Relaxed surfaces of RuNbO4 (I41md)

Miller indices refer to the conventional cell with roughly a = 6.9 Å, c = 5.9 Å. A slab's termination, or an adsorbate's site, needn't be the most stable one. Unless it was free, the lattice is the bulk crystal's, which may come from another functional.

A (100) slab with H added as an adsorbate (1 H, 6 Nb, 24 O and 6 Ru atoms, net moment 3 μB), relaxed in RPBE with the first 24 atoms held:
37
Lattice="5.8616 0 0 0 6.8929 0 0 0 24.6072" pbc="T T F"
O 0.061 3.446 6.187
O 2.944 3.446 6.295
Nb 4.48 3.446 7.295
O 4.316 1.313 7.447
O 4.316 5.58 7.447
O 1.508 1.438 7.51
O 1.508 5.455 7.51
Ru 0.057 0 7.634
Ru 1.482 3.446 7.692
Nb 2.812 0 7.833
O 5.704 3.446 9.003
O 2.803 3.446 9.102
O 5.803 0 9.553
O 2.826 0 9.708
Nb 1.157 0 11.054
Ru 4.374 0 11.054
O 1.353 2.032 11.054
O 4.369 1.995 11.054
Ru 2.891 3.446 11.054
Nb 5.649 3.446 11.054
O 1.353 4.861 11.054
O 4.369 4.898 11.054
O 2.826 0 12.399
O 5.803 0 12.554
O 2.906 3.461 13.06
O 5.755 3.451 13.147
Nb 2.766 0.001 14.265
Ru 0.013 0.016 14.491
Ru 1.473 3.455 14.514
O 1.486 1.446 14.632
Nb 4.096 3.443 14.636
O 4.245 1.341 14.668
O 1.475 5.469 14.666
O 4.253 5.577 14.685
O 5.792 3.411 15.885
O 2.894 3.474 16.045
H 0.096 3.822 16.745

A (100) slab (6 Nb, 24 O and 6 Ru atoms, net moment 2.2 μB), relaxed in RPBE with the first 24 atoms held:
36
Lattice="5.8616 0 0 0 6.8929 0 0 0 24.6072" pbc="T T F"
O 0.061 3.446 6.187
O 2.944 3.446 6.295
Nb 4.48 3.446 7.295
O 4.316 1.313 7.447
O 4.316 5.58 7.447
O 1.508 1.438 7.51
O 1.508 5.455 7.51
Ru 0.057 0 7.634
Ru 1.482 3.446 7.692
Nb 2.812 0 7.833
O 5.704 3.446 9.003
O 2.803 3.446 9.102
O 5.803 0 9.553
O 2.826 0 9.708
Nb 1.157 0 11.054
Ru 4.374 0 11.054
O 1.353 2.032 11.054
O 4.369 1.995 11.054
Ru 2.891 3.446 11.054
Nb 5.649 3.446 11.054
O 1.353 4.861 11.054
O 4.369 4.898 11.054
O 2.826 0 12.399
O 5.803 0 12.554
O 2.805 3.446 13.006
O 5.702 3.448 13.106
Nb 2.812 0 14.273
Ru 1.482 3.446 14.417
Ru 0.056 0.001 14.473
O 1.508 1.438 14.595
O 1.507 5.455 14.593
O 4.314 1.314 14.662
O 4.314 5.58 14.662
Nb 4.479 3.447 14.811
O 2.943 3.447 15.813
O 0.06 3.447 15.919

A (100) slab with OH added as an adsorbate (1 H, 6 Nb, 25 O and 6 Ru atoms, net moment 3.1 μB), relaxed in RPBE with the first 24 atoms held:
38
Lattice="5.8616 0 0 0 6.8929 0 0 0 24.6072" pbc="T T F"
O 0.061 3.446 6.187
O 2.944 3.446 6.295
Nb 4.48 3.446 7.295
O 4.316 1.313 7.447
O 4.316 5.58 7.447
O 1.508 1.438 7.51
O 1.508 5.455 7.51
Ru 0.057 0 7.634
Ru 1.482 3.446 7.692
Nb 2.812 0 7.833
O 5.704 3.446 9.003
O 2.803 3.446 9.102
O 5.803 0 9.553
O 2.826 0 9.708
Nb 1.157 0 11.054
Ru 4.374 0 11.054
O 1.353 2.032 11.054
O 4.369 1.995 11.054
Ru 2.891 3.446 11.054
Nb 5.649 3.446 11.054
O 1.353 4.861 11.054
O 4.369 4.898 11.054
O 2.826 0 12.399
O 5.803 0 12.554
O 2.817 3.458 13.009
O 5.696 3.454 13.103
Nb 2.775 0.017 14.277
Ru 1.453 3.464 14.4
O 1.498 1.465 14.46
O 1.506 5.454 14.517
Ru 0.033 0.011 14.622
O 4.292 1.312 14.705
O 4.309 5.596 14.658
Nb 4.439 3.47 14.797
O 2.898 3.456 15.794
O 0.031 3.446 15.884
O 0.291 0.014 16.525
H 5.438 0.495 16.985

A (100) slab with N added as an adsorbate (1 N, 6 Nb, 24 O and 6 Ru atoms, net moment 1 μB), relaxed in RPBE with the first 24 atoms held:
37
Lattice="5.8616 0 0 0 6.8929 0 0 0 24.6072" pbc="T T F"
O 0.061 3.446 6.187
O 2.944 3.446 6.295
Nb 4.48 3.446 7.295
O 4.316 1.313 7.447
O 4.316 5.58 7.447
O 1.508 1.438 7.51
O 1.508 5.455 7.51
Ru 0.057 0 7.634
Ru 1.482 3.446 7.692
Nb 2.812 0 7.833
O 5.704 3.446 9.003
O 2.803 3.446 9.102
O 5.803 0 9.553
O 2.826 0 9.708
Nb 1.157 0 11.054
Ru 4.374 0 11.054
O 1.353 2.032 11.054
O 4.369 1.995 11.054
Ru 2.891 3.446 11.054
Nb 5.649 3.446 11.054
O 1.353 4.861 11.054
O 4.369 4.898 11.054
O 2.826 0 12.399
O 5.803 0 12.554
O 2.821 3.446 13.025
O 5.675 3.446 13.112
Nb 2.818 6.891 14.247
Ru 1.429 3.446 14.431
O 1.511 1.404 14.533
O 1.509 5.487 14.532
O 4.33 1.277 14.709
O 4.329 5.615 14.709
Nb 4.435 3.442 14.78
Ru 0.03 6.891 15.007
O 2.902 3.447 15.796
O 5.861 3.445 15.909
N 0.157 6.892 16.617

A (100) slab (6 Nb, 24 O and 6 Ru atoms, net moment 1.4 μB), relaxed in RPBE with the first 24 atoms held:
36
Lattice="5.8616 0 0 0 6.8929 0 0 0 24.6072" pbc="T T F"
O 0.061 3.446 6.187
O 2.944 3.446 6.295
Nb 4.48 3.446 7.295
O 4.316 1.313 7.447
O 4.316 5.58 7.447
O 1.508 1.438 7.51
O 1.508 5.455 7.51
Ru 0.057 0 7.634
Ru 1.482 3.446 7.692
Nb 2.812 0 7.833
O 5.704 3.446 9.003
O 2.803 3.446 9.102
O 5.803 0 9.553
O 2.826 0 9.708
Nb 1.157 0 11.054
Ru 4.374 0 11.054
O 1.353 2.032 11.054
O 4.369 1.995 11.054
Ru 2.891 3.446 11.054
Nb 5.649 3.446 11.054
O 1.353 4.861 11.054
O 4.369 4.898 11.054
O 2.826 0 12.399
O 5.803 0 12.554
O 2.813 3.446 13.031
O 5.705 3.446 13.107
Nb 2.791 0 14.27
Ru 1.453 3.446 14.429
Ru 0.037 0 14.475
O 1.49 1.438 14.587
O 1.49 5.454 14.586
O 4.296 1.311 14.662
O 4.296 5.582 14.662
Nb 4.425 3.446 14.792
O 2.905 3.447 15.824
O 0.013 3.446 15.895

A (100) slab with N added as an adsorbate (1 N, 12 Nb, 48 O and 12 Ru atoms, net moment 11 μB), relaxed in r2SCAN with the first 44 atoms held:
73
Lattice="5.8109 6.7929 0 -5.8109 6.7929 0 0 0 24.4613" pbc="T T F"
O 0.004 3.396 6.299
O 2.864 3.396 6.251
O 0.004 10.189 6.299
O 2.864 10.189 6.251
Nb -1.501 3.396 7.359
O -1.558 5.494 7.43
O 4.253 5.494 7.43
O -1.558 8.092 7.43
O 4.253 8.092 7.43
Nb -1.501 10.189 7.359
O -4.328 5.379 7.488
O 1.483 5.379 7.488
O -4.328 8.206 7.488
O 1.483 8.206 7.488
Ru 1.436 3.396 7.616
Ru -5.779 6.793 7.587
Ru 0.032 6.793 7.587
Ru 1.436 10.189 7.616
Nb -3.034 6.793 7.825
Nb 2.777 6.793 7.825
O -2.893 3.396 8.953
O -0.069 3.396 8.971
O -2.893 10.189 8.953
O -0.069 10.189 8.971
O -0.05 6.793 9.491
O 5.761 6.793 9.491
O -2.989 6.793 9.672
O 2.822 6.793 9.672
O -1.454 1.961 10.981
O 1.396 1.994 10.981
Ru -2.902 3.396 10.981
Nb -0.183 3.396 10.981
O -1.454 4.832 10.981
O 1.396 4.799 10.981
Nb -4.654 6.793 10.981
Ru -1.449 6.793 10.981
Nb 1.157 6.793 10.981
Ru 4.362 6.793 10.981
O -1.454 8.754 10.981
O 1.396 8.787 10.981
Ru -2.902 10.189 10.981
Nb -0.183 10.189 10.981
O -1.454 11.625 10.981
O 1.396 11.592 10.981
O -2.962 6.795 12.278
O 2.814 6.792 12.287
O 5.778 6.791 12.449
O -0.034 6.801 12.468
O -0.045 3.376 12.947
O -2.848 3.401 12.988
O -2.919 10.166 12.988
O -0.095 10.215 13.002
Nb -2.867 6.815 14.112
Nb 2.707 6.784 14.121
Ru 1.423 3.341 14.309
O 1.471 5.33 14.434
Ru 0.046 6.788 14.401
Ru 1.441 10.249 14.366
O -4.316 5.503 14.492
O 4.255 5.533 14.536
O 4.227 8.049 14.544
O -4.334 8.08 14.467
O 1.481 8.255 14.45
Nb -1.624 3.355 14.601
O -1.554 5.458 14.558
O -1.519 8.136 14.566
Nb -1.395 10.235 14.637
Ru 5.774 6.798 14.899
O -0.025 3.32 15.572
O 2.872 3.38 15.63
O 2.864 10.214 15.836
O -0.008 10.27 15.799
N 0.01 0.011 16.483

A (100) slab (12 Nb, 48 O and 12 Ru atoms, net moment 14 μB), relaxed in r2SCAN with the first 44 atoms held:
72
Lattice="5.8109 6.7929 0 -5.8109 6.7929 0 0 0 24.4613" pbc="T T F"
O 0.004 3.396 6.299
O 2.864 3.396 6.251
O 0.004 10.189 6.299
O 2.864 10.189 6.251
Nb -1.501 3.396 7.359
O -1.558 5.494 7.43
O 4.253 5.494 7.43
O -1.558 8.092 7.43
O 4.253 8.092 7.43
Nb -1.501 10.189 7.359
O -4.328 5.379 7.488
O 1.483 5.379 7.488
O -4.328 8.206 7.488
O 1.483 8.206 7.488
Ru 1.436 3.396 7.616
Ru -5.779 6.793 7.587
Ru 0.032 6.793 7.587
Ru 1.436 10.189 7.616
Nb -3.034 6.793 7.825
Nb 2.777 6.793 7.825
O -2.893 3.396 8.953
O -0.069 3.396 8.971
O -2.893 10.189 8.953
O -0.069 10.189 8.971
O -0.05 6.793 9.491
O 5.761 6.793 9.491
O -2.989 6.793 9.672
O 2.822 6.793 9.672
O -1.454 1.961 10.981
O 1.396 1.994 10.981
Ru -2.902 3.396 10.981
Nb -0.183 3.396 10.981
O -1.454 4.832 10.981
O 1.396 4.799 10.981
Nb -4.654 6.793 10.981
Ru -1.449 6.793 10.981
Nb 1.157 6.793 10.981
Ru 4.362 6.793 10.981
O -1.454 8.754 10.981
O 1.396 8.787 10.981
Ru -2.902 10.189 10.981
Nb -0.183 10.189 10.981
O -1.454 11.625 10.981
O 1.396 11.592 10.981
O -2.99 6.792 12.293
O 2.829 6.792 12.298
O 5.753 6.789 12.436
O -0.059 6.799 12.479
O -2.85 3.385 12.992
O -0.028 3.411 12.953
O 2.898 3.408 12.988
O -0.086 10.176 13.002
Nb -3.065 6.798 14.144
Nb 2.816 6.783 14.147
Ru 1.427 3.412 14.321
Ru 0.007 6.791 14.37
Ru 1.456 10.173 14.371
O -4.322 5.354 14.479
O 1.487 5.405 14.481
O -1.584 5.509 14.535
Ru -5.771 6.797 14.538
O -1.558 8.079 14.54
O -4.34 8.231 14.452
O 1.504 8.18 14.49
Nb -1.624 3.409 14.62
O 4.286 5.499 14.603
O 4.253 8.082 14.606
Nb -1.398 10.171 14.639
O -0.023 3.424 15.584
O 2.867 3.401 15.637
O 0.002 10.155 15.788
O 2.865 10.187 15.852

A (100) slab with O added as an adsorbate (6 Nb, 25 O and 6 Ru atoms, net moment 2.1 μB), relaxed in RPBE with the first 24 atoms held:
37
Lattice="5.8616 0 0 0 6.8929 0 0 0 24.6072" pbc="T T F"
O 0.061 3.446 6.187
O 2.944 3.446 6.295
Nb 4.48 3.446 7.295
O 4.316 1.313 7.447
O 4.316 5.58 7.447
O 1.508 1.438 7.51
O 1.508 5.455 7.51
Ru 0.057 0 7.634
Ru 1.482 3.446 7.692
Nb 2.812 0 7.833
O 5.704 3.446 9.003
O 2.803 3.446 9.102
O 5.803 0 9.553
O 2.826 0 9.708
Nb 1.157 0 11.054
Ru 4.374 0 11.054
O 1.353 2.032 11.054
O 4.369 1.995 11.054
Ru 2.891 3.446 11.054
Nb 5.649 3.446 11.054
O 1.353 4.861 11.054
O 4.369 4.898 11.054
O 2.826 0 12.399
O 5.803 0 12.554
O 2.816 3.447 13.015
O 5.7 3.446 13.113
Nb 2.794 0 14.266
Ru 1.444 3.447 14.413
O 1.504 1.44 14.502
O 1.505 5.453 14.503
O 4.296 1.305 14.662
O 4.296 5.588 14.662
Ru 0.03 0 14.759
Nb 4.424 3.446 14.79
O 2.879 3.445 15.791
O 0.006 3.447 15.879
O 0.147 0 16.487

A (100) slab with Cl added as an adsorbate (1 Cl, 6 Nb, 24 O and 6 Ru atoms, net moment 2.4 μB), relaxed in RPBE with the first 24 atoms held:
37
Lattice="5.8616 0 0 0 6.8929 0 0 0 24.6072" pbc="T T F"
O 0.061 3.446 6.187
O 2.944 3.446 6.295
Nb 4.48 3.446 7.295
O 4.316 1.313 7.447
O 4.316 5.58 7.447
O 1.508 1.438 7.51
O 1.508 5.455 7.51
Ru 0.057 0 7.634
Ru 1.482 3.446 7.692
Nb 2.812 0 7.833
O 5.704 3.446 9.003
O 2.803 3.446 9.102
O 5.803 0 9.553
O 2.826 0 9.708
Nb 1.157 0 11.054
Ru 4.374 0 11.054
O 1.353 2.032 11.054
O 4.369 1.995 11.054
Ru 2.891 3.446 11.054
Nb 5.649 3.446 11.054
O 1.353 4.861 11.054
O 4.369 4.898 11.054
O 2.826 0 12.399
O 5.803 0 12.554
O 2.815 3.446 13.016
O 5.701 3.446 13.101
Nb 2.769 0 14.281
Ru 1.438 3.446 14.402
O 1.489 1.453 14.471
O 1.489 5.439 14.47
Ru 0.029 0 14.622
O 4.294 1.309 14.641
O 4.294 5.583 14.641
Nb 4.408 3.446 14.782
O 2.867 3.447 15.784
O 0.007 3.446 15.854
Cl 0.219 6.892 16.889

A (100) slab with C added as an adsorbate (1 C, 6 Nb, 24 O and 6 Ru atoms, net moment 1.6 μB), relaxed in RPBE with the first 24 atoms held:
37
Lattice="5.8616 0 0 0 6.8929 0 0 0 24.6072" pbc="T T F"
O 0.061 3.446 6.187
O 2.944 3.446 6.295
Nb 4.48 3.446 7.295
O 4.316 1.313 7.447
O 4.316 5.58 7.447
O 1.508 1.438 7.51
O 1.508 5.455 7.51
Ru 0.057 0 7.634
Ru 1.482 3.446 7.692
Nb 2.812 0 7.833
O 5.704 3.446 9.003
O 2.803 3.446 9.102
O 5.803 0 9.553
O 2.826 0 9.708
Nb 1.157 0 11.054
Ru 4.374 0 11.054
O 1.353 2.032 11.054
O 4.369 1.995 11.054
Ru 2.891 3.446 11.054
Nb 5.649 3.446 11.054
O 1.353 4.861 11.054
O 4.369 4.898 11.054
O 2.826 0 12.399
O 5.803 0 12.554
O 2.828 3.447 13.029
O 5.708 3.446 13.13
Nb 2.812 0 14.28
Ru 1.44 3.446 14.426
O 1.512 1.428 14.54
O 1.512 5.464 14.54
O 4.282 1.309 14.744
O 4.282 5.584 14.744
Nb 4.408 3.446 14.807
Ru 0.044 0 15.059
O 2.856 3.446 15.812
O 5.86 3.446 15.889
C 0.191 0 16.706

A (100) slab with C added as an adsorbate (1 C, 6 Nb, 24 O and 6 Ru atoms, net moment 3.1 μB), relaxed in RPBE with the first 24 atoms held:
37
Lattice="5.8616 0 0 0 6.8929 0 0 0 24.6072" pbc="T T F"
O 0.061 3.446 6.187
O 2.944 3.446 6.295
Nb 4.48 3.446 7.295
O 4.316 1.313 7.447
O 4.316 5.58 7.447
O 1.508 1.438 7.51
O 1.508 5.455 7.51
Ru 0.057 0 7.634
Ru 1.482 3.446 7.692
Nb 2.812 0 7.833
O 5.704 3.446 9.003
O 2.803 3.446 9.102
O 5.803 0 9.553
O 2.826 0 9.708
Nb 1.157 0 11.054
Ru 4.374 0 11.054
O 1.353 2.032 11.054
O 4.369 1.995 11.054
Ru 2.891 3.446 11.054
Nb 5.649 3.446 11.054
O 1.353 4.861 11.054
O 4.369 4.898 11.054
O 2.826 0 12.399
O 5.803 0 12.554
O 2.807 3.448 13.111
O 5.791 3.446 13.296
Nb 2.853 0 14.281
Nb 4.149 3.448 14.43
Ru 0.114 0.001 14.486
O 4.356 1.341 14.644
O 4.357 5.552 14.645
Ru 1.529 3.447 14.724
O 1.572 1.403 14.787
O 1.571 5.49 14.788
O 3.182 3.447 16.027
O 0.472 3.446 16.621
C 0.195 3.445 17.741

A (100) slab (8 Nb, 32 O and 8 Ru atoms, net moment 8 μB), relaxed in r2SCAN:
48
Lattice="5.8109 0 0 0 6.7929 0 0 0 27.8577" pbc="T T F"
O 2.836 3.396 7.275
O 5.76 3.396 7.462
Nb 4.212 3.396 8.445
O 4.242 1.303 8.683
O 1.481 1.392 8.72
O 1.481 5.401 8.72
O 4.242 5.49 8.683
Ru 1.438 3.396 8.761
Ru 5.809 0 8.94
Nb 2.795 0 9.133
O 2.957 3.396 10.106
O 5.779 3.396 10.143
O 0.004 0 10.838
O 2.868 0 10.966
Nb 5.664 3.396 12.024
Ru 2.911 3.396 12.07
O 1.389 2.01 12.171
O 4.375 1.964 12.201
O 1.389 4.783 12.171
O 4.375 4.829 12.201
Ru 4.375 0 12.306
Nb 1.263 0 12.42
O 2.821 0 13.626
O 5.786 0 13.795
O 2.88 3.396 14.062
O 5.727 3.396 14.232
Nb 4.169 3.396 15.438
Ru 1.469 3.396 15.552
O 1.47 1.433 15.656
O 4.295 1.387 15.686
O 1.47 5.36 15.656
O 4.295 5.406 15.686
Ru 0.006 0 15.788
Nb 2.759 0 15.834
O 5.774 3.396 16.892
O 2.91 3.396 17.02
O 2.874 0 17.715
O 0.052 0 17.752
Nb 5.701 3.396 18.725
Ru 2.904 3.396 18.917
Ru 4.344 0 19.096
O 4.387 2.005 19.137
O 4.387 4.788 19.137
O 1.337 2.094 19.175
O 1.337 4.699 19.175
Nb 1.307 0 19.413
O 2.854 0 20.396
O 5.741 0 20.582

A (112) slab (10 Nb, 40 O and 10 Ru atoms, net moment 6.9 μB), relaxed in r2SCAN with the first 20 atoms held:
60
Lattice="5.6137 0 0 0 9.6066 0 0 0 26.2492" pbc="T T F"
O 0.44 0.965 11.364
O 3.247 1.437 11.364
O 0.529 5.824 11.401
O 3.335 6.184 11.401
O 1.596 3.366 12.362
O 4.403 8.642 12.362
O 4.395 3.782 12.458
O 1.588 8.226 12.458
Nb 0.317 4.803 13.024
Nb 3.124 7.205 13.024
Ru 0.4 0 13.161
Ru 3.207 2.402 13.161
O 1.944 5.768 13.85
O 4.75 6.24 13.85
O 2.032 1.021 13.887
O 4.839 1.38 13.887
O 0.293 3.839 14.848
O 3.1 8.17 14.848
O 3.092 3.423 14.944
O 0.285 8.585 14.944
O 1.516 3.846 7.406
O 4.323 8.163 7.406
O 4.302 3.454 7.517
O 1.495 8.555 7.517
Ru 0.248 2.517 8.216
Ru 3.055 9.492 8.216
Nb 2.985 4.58 8.258
Nb 0.178 7.428 8.258
O 4.567 5.836 8.837
O 1.76 6.173 8.837
O 4.656 1.053 8.893
O 1.849 1.349 8.893
O 2.905 3.767 9.949
O 0.099 8.242 9.949
O 0.088 3.446 9.967
O 2.895 8.563 9.967
Nb 4.347 0.092 10.544
Nb 1.541 2.31 10.544
Ru 4.517 4.829 10.63
Ru 1.71 7.179 10.63
Nb 4.655 2.447 15.518
Nb 1.848 9.561 15.518
Ru 1.908 4.76 15.64
Ru 4.715 7.248 15.64
O 3.459 0.974 16.289
O 0.652 1.428 16.289
O 3.53 5.813 16.305
O 0.724 6.195 16.305
O 4.613 3.352 17.366
O 1.806 8.656 17.366
O 1.845 3.745 17.472
O 4.652 8.263 17.472
Nb 3.42 4.929 17.917
Nb 0.613 7.08 17.917
Ru 3.511 0.222 18.103
Ru 0.704 2.179 18.103
O 4.927 5.839 18.738
O 2.12 6.169 18.738
O 5.02 1.052 18.8
O 2.213 1.35 18.8

A (110) slab (6 Nb, 24 O and 6 Ru atoms, net moment 6 μB), relaxed in r2SCAN:
36
Lattice="5.6137 0 0 -2.6061 4.9721 0 0 0 28.8306" pbc="T T F"
O 2.8 3.46 7.347
O 1.321 0.922 7.377
Ru 1.45 2.556 8.511
Nb -2.364 4.859 8.457
O -0.198 1.726 9.266
O 1.403 4.414 9.311
O 2.622 1.814 9.806
O -1.258 4.198 9.857
Nb 2.952 0.159 10.848
Ru -1.255 2.407 10.782
O 0.392 3.257 11.713
O 4.516 0.667 11.816
O 3.209 3.156 12.208
O 1.669 0.775 12.26
Nb 1.657 2.613 13.211
Ru -2.543 4.945 13.223
O 0.01 1.789 14.166
O 1.418 4.236 14.211
O -1.389 4.236 14.62
O 2.817 1.789 14.664
Nb -1.15 2.613 15.62
Ru 0.264 4.945 15.607
O 4.476 0.775 16.57
O 0.402 3.156 16.623
O 1.709 0.667 17.015
O 3.199 3.257 17.118
Nb 0.146 0.159 17.982
Ru 1.552 2.407 18.049
O -0.185 1.814 19.024
O 1.548 4.198 18.974
O -1.404 4.414 19.52
O 2.609 1.726 19.565
Ru 4.257 2.556 20.319
Nb 0.443 4.859 20.374
O 4.127 0.922 21.453
O -0.007 3.46 21.483

A (111) slab (12 Nb, 48 O and 12 Ru atoms, net moment 10 μB), relaxed in r2SCAN with the first 27 atoms held:
72
Lattice="8.9392 0 0 3.7774 8.1019 0 0 0 25.3314" pbc="T T F"
O 8.639 3.8 10.531
O 5.946 7.847 10.537
O 6.15 5.062 11.092
O 8.681 1.046 11.186
Nb 11.627 7.407 11.213
Ru 5.164 3.29 11.315
O 4.211 1.472 11.462
O 10.62 5.622 11.456
O 1.773 2.834 12.018
Nb 6.213 6.806 12.139
O 8.141 6.824 12.111
Ru 8.689 2.688 12.241
O 6.639 2.593 12.388
O 4.169 6.648 12.382
O 10.62 7.91 12.943
O 4.211 3.894 13.037
Nb 3.38 2.153 13.064
Ru 9.634 6.138 13.167
O 2.373 0.368 13.307
O 8.681 4.32 13.314
O 6.243 5.681 13.869
Nb 6.905 1.552 13.99
O 8.834 1.57 13.962
Ru 4.22 5.536 14.092
O 4.862 1.394 14.233
O 11.108 5.441 14.239
O 2.373 2.656 14.794
O 3.173 3.38 7.22
O 10.127 7.618 7.357
O 1.719 0.408 7.512
O 7.958 4.419 7.687
Ru 9.054 6.058 7.768
Nb 2.795 1.761 8.047
O 8.212 1.435 8.193
O 5.367 4.952 8.363
Ru 3.467 4.943 8.542
Nb 6.566 0.885 8.631
O 4.414 0.965 8.622
O 10.383 5.05 8.688
Nb 6.929 4.462 9.228
O 7.915 6.31 9.301
Ru 0.573 0.454 9.435
O 1.614 2.206 9.431
O 6.223 2.672 9.625
O 3.498 6.64 9.578
O 3.621 3.892 10.241
O 9.997 7.975 10.233
Nb 10.55 4.047 10.367
Ru 7.988 7.917 10.387
Nb 7.836 5.058 14.847
O 8.687 6.771 14.921
Ru 1.374 0.931 15
O 6.865 3.212 15.13
O 4.259 7.18 15.193
O 6.947 0.486 15.843
O 4.365 4.402 15.816
Nb 2.459 4.337 15.93
Ru 4.882 0.395 16.015
O 2.87 0.229 16.055
O 9.258 4.332 16.084
O 6.759 5.396 16.613
O 9.345 1.46 16.686
Nb 12.251 7.671 16.711
Ru 5.824 3.458 16.827
O 4.874 1.939 17.037
O 11.353 6.102 16.986
Nb 6.591 7.075 17.429
O 2.158 3.382 17.512
Ru 9.153 3.113 17.573
O 7.352 3.052 17.842
O 4.794 7.345 18.057
O 8.211 7.5 18.071

A (101) slab (12 Nb, 48 O and 12 Ru atoms, net moment 12 μB), relaxed in r2SCAN with the first 26 atoms held:
72
Lattice="5.6137 0 0 -2.6061 10.817 0 0 0 28.027" pbc="T T F"
Ru 4.112 3.124 11.806
Ru 0.002 8.533 11.806
O 1.412 1.073 12.643
O 2.915 6.481 12.643
O 4.227 1.398 12.92
O 2.479 3.698 12.92
Ru 1.305 5.257 12.91
O 0.117 6.806 12.92
O -1.631 9.106 12.92
Ru 2.809 10.666 12.91
O -0.328 4.017 13.085
O 1.176 9.425 13.085
Nb 2.691 2.045 13.892
Nb -1.419 7.453 13.892
Nb -0.116 4.178 14.996
O 1.42 5.345 14.963
Nb 1.388 9.586 14.996
O 2.923 10.753 14.963
O 2.715 0.35 15.068
O 1.064 2.522 15.068
O 4.219 5.758 15.068
O 2.568 7.93 15.068
O 3.871 2.941 15.285
O -0.239 8.35 15.285
Ru 1.104 0.839 16.221
Ru 2.608 6.247 16.221
Ru 5.567 0.032 7.652
O 0.451 8.901 8.095
O 4.395 3.399 8.288
O 3.914 0.632 8.447
O 3.241 9.094 8.409
O 1.594 3.693 8.509
O -0.018 6.1 8.505
Ru 2.881 2.27 8.558
Ru -1.013 7.711 8.605
O 1.239 0.956 8.693
O 2.972 6.513 8.771
Nb 0.045 4.38 9.258
Nb 1.496 9.644 9.461
O -1.208 7.636 10.542
Nb 1.275 1.114 10.627
O 2.938 2.198 10.563
Nb 2.789 6.276 10.558
O 1.6 8.047 10.634
O -0.003 10.219 10.631
O 0.106 2.665 10.651
O 4.088 4.772 10.653
O 1.228 5.208 10.866
O 2.813 10.648 10.856
O -0.143 4.235 17.111
O 1.447 9.581 17.054
O 5.085 1.458 17.314
Ru 3.847 3.021 17.331
O 2.59 4.559 17.346
Ru -0.096 8.331 17.347
O -1.352 9.9 17.316
O 1.04 6.71 17.395
O 2.305 1.72 17.458
O 3.792 7.165 17.58
Nb 2.813 10.7 18.324
Nb 0.996 4.919 18.565
Nb 2.533 1.865 19.299
O 0.058 8.459 19.299
O 3.99 3.012 19.372
O 1.281 3.349 19.547
Nb 3.884 6.983 19.455
O 0.939 0.553 19.635
O 2.479 5.868 19.639
O 3.717 0.25 19.661
O -0.295 5.782 19.722
Ru 1.499 9.238 20.128
O 3.071 8.355 20.599

A (211) slab (8 Nb, 32 O and 8 Ru atoms, net moment 6 μB), relaxed in r2SCAN with the first 18 atoms held:
48
Lattice="5.6137 0 0 -1.1024 8.871 0 0 0 25.4208" pbc="T T F"
O 2.923 5.558 10.998
O 0.975 0.966 11.099
Nb 0.085 7.92 11.119
O 0.109 5.864 11.296
O 3.782 1.161 11.401
Ru -0.199 2.324 11.866
O 1.412 3.518 12.245
O 4.072 7.748 12.377
Ru 4.112 5.715 12.54
O 4.227 3.663 12.646
O 1.265 8.004 12.774
Nb 3.994 0.349 13.138
O -0.084 1.378 13.691
Nb 2.691 3.74 13.811
O 2.479 5.657 13.791
O 2.715 1.684 13.988
O -0.328 5.852 14.093
Ru 1.305 7.015 14.559
O 3.373 7.53 7.192
O 1.29 0.582 8.059
O 3.944 4.945 8.077
O 4.003 1.492 8.178
Nb 4.097 8.813 8.196
O 1.211 5.251 8.632
Nb 3.976 3.343 8.845
Ru 2.821 6.383 9.109
O 2.369 3.002 9.706
O 4.355 7.632 9.673
Ru 2.503 0.94 9.752
O 1.602 7.756 9.891
O -0.275 3.358 10.109
Nb 1.326 4.701 10.408
O 2.854 8.228 14.966
O 1.115 3.545 15.058
Ru 1.166 1.521 15.31
O 3.873 3.822 15.447
O 0.124 8.349 15.481
Nb -0.031 4.93 15.905
O 1.471 6.101 16.399
Nb 4.02 8.421 16.431
O 5.118 1.455 16.552
O 2.325 1.75 16.72
O 4.363 6.387 16.651
Ru 3.733 2.847 17.173
O -0.248 3.963 17.467
Ru 2.812 6.036 17.767
O 2.788 4.231 18.016
O 3.131 8.017 18.024

A (312) slab (12 Nb, 48 O and 12 Ru atoms, net moment 10 μB), relaxed in r2SCAN with the first 27 atoms held:
72
Lattice="5.6137 0 0 0.4014 13.8265 0 0 0 24.476" pbc="T T F"
O 1.612 6.581 10.151
O 4.628 13.386 10.177
O 5.575 8.64 10.845
O 2.479 1.739 10.911
O 5.286 1.988 11.17
O 2.768 8.968 11.184
Nb 4.395 10.232 11.304
Nb 3.092 13.689 11.304
Ru 1.305 3.22 11.4
Ru 5.615 6.677 11.4
O 2.915 4.465 11.538
O 5.931 11.348 11.646
O 5.73 4.685 11.904
O 3.116 11.706 11.878
O 3.983 6.864 12.639
O 1.465 13.765 12.572
O 3.871 0.267 12.912
O 1.176 7.114 12.897
Nb 5.498 1.531 13.032
Nb 4.195 4.987 13.032
Ru 2.809 8.345 13.127
Ru 1.505 11.802 13.127
O 4.419 9.59 13.266
O 1.42 2.647 13.373
O 4.219 3.005 13.605
O 1.62 9.81 13.631
O 2.568 5.064 14.299
O 5.415 5.048 7.195
O 2.759 12.168 7.297
O 2.768 5.583 7.695
O 0.151 1.697 7.762
O 5.748 12.767 7.884
Nb 1.81 13.66 7.862
Ru 4.428 6.75 7.978
Ru 2.96 10.321 8.004
O 2.82 1.026 8.237
Nb 5.575 3.534 8.187
O 0.386 7.908 8.165
O 3.226 8.29 8.403
O 3.967 3.488 9.128
O 1.303 10.461 9.074
Nb 1.563 8.561 9.448
O 4.175 10.738 9.407
O 1.284 3.885 9.472
Nb 2.823 5.276 9.517
Ru 4.044 1.507 9.627
Ru 5.809 11.941 9.651
O 1.791 13.206 9.772
O 4.479 6.188 9.899
O 5.449 11.943 14.295
O 5.34 5.353 14.637
O 2.668 12.261 14.621
Nb 1.408 6.569 14.845
Ru 4.321 13.393 14.827
Ru 2.66 3.116 14.934
Nb 5.814 10.122 14.904
O 5.51 0.801 14.993
O 2.891 7.812 15.106
O 2.75 1.114 15.334
O 5.765 8.157 15.361
O 4.067 10.172 16.203
Nb 1.181 1.141 16.303
O 3.813 3.599 16.293
O 1.285 10.661 16.34
O 0.998 3.061 16.417
Nb 3.002 11.78 16.401
Ru 5.225 4.747 16.544
Ru 4.161 8.016 16.494
O 1.237 5.862 16.568
O 4.467 12.906 16.776
O 4.281 6.286 17.071
O 1.87 13.419 17.274
